Relaxed surfaces of Y2Ir3Si5 (Ibam)

Miller indices refer to the conventional cell with roughly a = 10.0 Å, b = 11.4 Å, c = 5.8 Å. A slab's termination, or an adsorbate's site, needn't be the most stable one. Unless it was free, the lattice is the bulk crystal's, which may come from another functional.

A (101) slab (12 Ir, 20 Si and 8 Y atoms), relaxed in r2SCAN:
40
Lattice="8.1079 0 0 0.0773 8.1076 0 0 0 24.1921" pbc="T T F"
Si 3.14 4.937 7.895
Ir 6.585 0.647 7.954
Si 4.261 0.964 8.138
Si 0.822 4.428 8.338
Si 6.813 6.517 8.389
Y 1.573 7.511 8.37
Ir 2.677 2.699 8.515
Y 5.806 3.642 8.516
Si 0.279 2.026 8.604
Ir 4.471 6.689 8.749
Ir 8.04 5.68 10.214
Si 3.879 2.139 10.463
Y 6.494 0.522 10.716
Si 7.864 3.352 10.75
Si 5.644 5.686 10.734
Si 3.584 7.811 10.718
Ir 1.519 1.552 10.812
Y 2.723 4.749 10.975
Si 1.068 7.377 11.343
Ir 5.586 3.319 11.564
Ir 4.686 6.855 12.628
Si 1.096 2.798 12.849
Y 7.549 5.425 13.217
Ir 0.567 0.515 13.38
Si 2.408 6.823 13.443
Y 3.701 1.545 13.476
Si 6.688 2.364 13.474
Si 4.628 4.489 13.458
Si 6.393 8.036 13.729
Ir 2.232 4.495 13.978
Ir 5.801 3.485 15.443
Si 1.808 0.041 15.588
Y 4.467 6.533 15.676
Ir 7.595 7.476 15.677
Y 0.592 2.664 15.822
Si 3.459 3.658 15.803
Si 1.342 5.746 15.855
Si 5.934 1.103 16.054
Ir 3.61 1.42 16.238
Si 7.132 5.238 16.297

A (101) slab with CO added as an adsorbate (1 C, 12 Ir, 1 O, 20 Si and 8 Y atoms), relaxed in r2SCAN with the first 22 atoms held:
42
Lattice="8.1079 0 0 0.0773 8.1076 0 0 0 24.1921" pbc="T T F"
Si 3.14 4.937 6.645
Ir 6.585 0.647 6.704
Si 4.261 0.964 6.888
Si 0.822 4.428 7.088
Si 6.813 6.517 7.139
Y 1.573 7.511 7.12
Ir 2.677 2.699 7.265
Y 5.806 3.642 7.266
Si 0.279 2.026 7.354
Ir 4.471 6.689 7.499
Ir 8.04 5.68 8.964
Si 3.879 2.139 9.213
Y 6.494 0.522 9.466
Si 7.864 3.352 9.5
Si 5.644 5.686 9.484
Si 3.584 7.811 9.468
Ir 1.519 1.552 9.562
Y 2.723 4.749 9.725
Si 1.068 7.377 10.093
Ir 5.586 3.319 10.314
Ir 4.686 6.855 11.378
Si 1.096 2.798 11.599
Y 7.543 5.422 11.949
Ir 0.548 0.518 12.115
Y 3.721 1.534 12.168
Si 6.7 2.368 12.215
Si 4.632 4.483 12.211
Si 2.406 6.789 12.152
Si 6.377 8.044 12.488
Ir 2.229 4.469 12.802
Ir 5.829 3.482 14.177
Si 1.82 0.059 14.252
Y 4.454 6.522 14.426
Ir 7.586 7.482 14.426
Si 3.507 3.489 14.474
Si 1.24 5.784 14.525
Y 0.596 2.658 14.593
Si 5.899 1.095 14.806
Si 7.088 5.238 15.067
Ir 3.571 1.318 15.266
C 3.419 1.039 17.129
O 3.286 0.865 18.26

A (101) slab with CO added as an adsorbate (1 C, 12 Ir, 1 O, 20 Si and 8 Y atoms), relaxed in r2SCAN with the first 22 atoms held:
42
Lattice="8.1079 0 0 0.0773 8.1076 0 0 0 24.1921" pbc="T T F"
Si 3.14 4.937 6.645
Ir 6.585 0.647 6.704
Si 4.261 0.964 6.888
Si 0.822 4.428 7.088
Si 6.813 6.517 7.139
Y 1.573 7.511 7.12
Ir 2.677 2.699 7.265
Y 5.806 3.642 7.266
Si 0.279 2.026 7.354
Ir 4.471 6.689 7.499
Ir 8.04 5.68 8.964
Si 3.879 2.139 9.213
Y 6.494 0.522 9.466
Si 7.864 3.352 9.5
Si 5.644 5.686 9.484
Si 3.584 7.811 9.468
Ir 1.519 1.552 9.562
Y 2.723 4.749 9.725
Si 1.068 7.377 10.093
Ir 5.586 3.319 10.314
Ir 4.686 6.855 11.378
Si 1.096 2.798 11.599
Y 7.542 5.423 11.95
Ir 0.536 0.521 12.107
Si 2.406 6.774 12.131
Y 3.727 1.522 12.161
Si 6.711 2.371 12.216
Si 4.634 4.493 12.196
Si 6.37 8.05 12.496
Ir 2.215 4.466 12.802
Si 1.802 0.038 14.189
Ir 5.854 3.482 14.175
Si 3.561 3.5 14.372
Y 4.448 6.536 14.428
Ir 7.577 7.488 14.43
Si 1.226 5.777 14.521
Y 0.567 2.631 14.725
Si 5.867 1.078 14.886
Si 7.078 5.254 15.063
Ir 3.488 1.362 15.224
C 2.34 1.759 16.658
O 1.301 2.173 17.076

A (101) slab (12 Ir, 20 Si and 8 Y atoms), relaxed in HSE06+D4 with the first 22 atoms held:
40
Lattice="8.1079 0 0 0.0773 8.1076 0 0 0 24.1921" pbc="T T F"
Si 3.14 4.937 6.645
Ir 6.585 0.647 6.704
Si 4.261 0.964 6.888
Si 0.822 4.428 7.088
Si 6.813 6.517 7.139
Y 1.573 7.511 7.12
Ir 2.677 2.699 7.265
Y 5.806 3.642 7.266
Si 0.279 2.026 7.354
Ir 4.471 6.689 7.499
Ir 8.04 5.68 8.964
Si 3.879 2.139 9.213
Y 6.494 0.522 9.466
Si 7.864 3.352 9.5
Si 5.644 5.686 9.484
Si 3.584 7.811 9.468
Ir 1.519 1.552 9.562
Y 2.723 4.749 9.725
Si 1.068 7.377 10.093
Ir 5.586 3.319 10.314
Ir 4.686 6.855 11.378
Si 1.096 2.798 11.599
Y 7.531 5.424 11.901
Ir 0.561 0.531 12.09
Si 2.405 6.824 12.132
Y 3.705 1.542 12.155
Si 6.695 2.355 12.184
Si 4.618 4.495 12.162
Si 6.398 8.032 12.417
Ir 2.217 4.504 12.699
Ir 5.798 3.488 14.13
Si 1.816 0.071 14.243
Y 4.477 6.545 14.336
Si 3.472 3.625 14.437
Ir 7.595 7.481 14.351
Y 0.586 2.681 14.513
Si 1.269 5.783 14.465
Si 5.938 1.116 14.698
Ir 3.621 1.418 14.91
Si 7.105 5.245 14.954

A (101) slab with CO added as an adsorbate (1 C, 12 Ir, 1 O, 20 Si and 8 Y atoms), relaxed in HSE06+D4 with the first 22 atoms held:
42
Lattice="8.1079 0 0 0.0773 8.1076 0 0 0 24.1921" pbc="T T F"
Si 3.14 4.937 6.645
Ir 6.585 0.647 6.704
Si 4.261 0.964 6.888
Si 0.822 4.428 7.088
Si 6.813 6.517 7.139
Y 1.573 7.511 7.12
Ir 2.677 2.699 7.265
Y 5.806 3.642 7.266
Si 0.279 2.026 7.354
Ir 4.471 6.689 7.499
Ir 8.04 5.68 8.964
Si 3.879 2.139 9.213
Y 6.494 0.522 9.466
Si 7.864 3.352 9.5
Si 5.644 5.686 9.484
Si 3.584 7.811 9.468
Ir 1.519 1.552 9.562
Y 2.723 4.749 9.725
Si 1.068 7.377 10.093
Ir 5.586 3.319 10.314
Ir 4.686 6.855 11.378
Si 1.096 2.798 11.599
Y 7.529 5.423 11.89
Ir 0.545 0.531 12.074
Y 3.726 1.536 12.103
Si 2.41 6.798 12.11
Si 6.7 2.357 12.175
Si 4.62 4.492 12.165
Si 6.387 8.038 12.432
Ir 2.217 4.483 12.762
Ir 5.808 3.475 14.115
Si 1.837 0.092 14.16
Y 4.473 6.54 14.344
Si 3.497 3.484 14.382
Si 1.197 5.799 14.411
Ir 7.599 7.486 14.358
Y 0.583 2.669 14.532
Si 5.919 1.103 14.719
Si 7.068 5.233 14.971
Ir 3.597 1.33 15.158
C 3.444 1.035 17.017
O 3.306 0.85 18.138
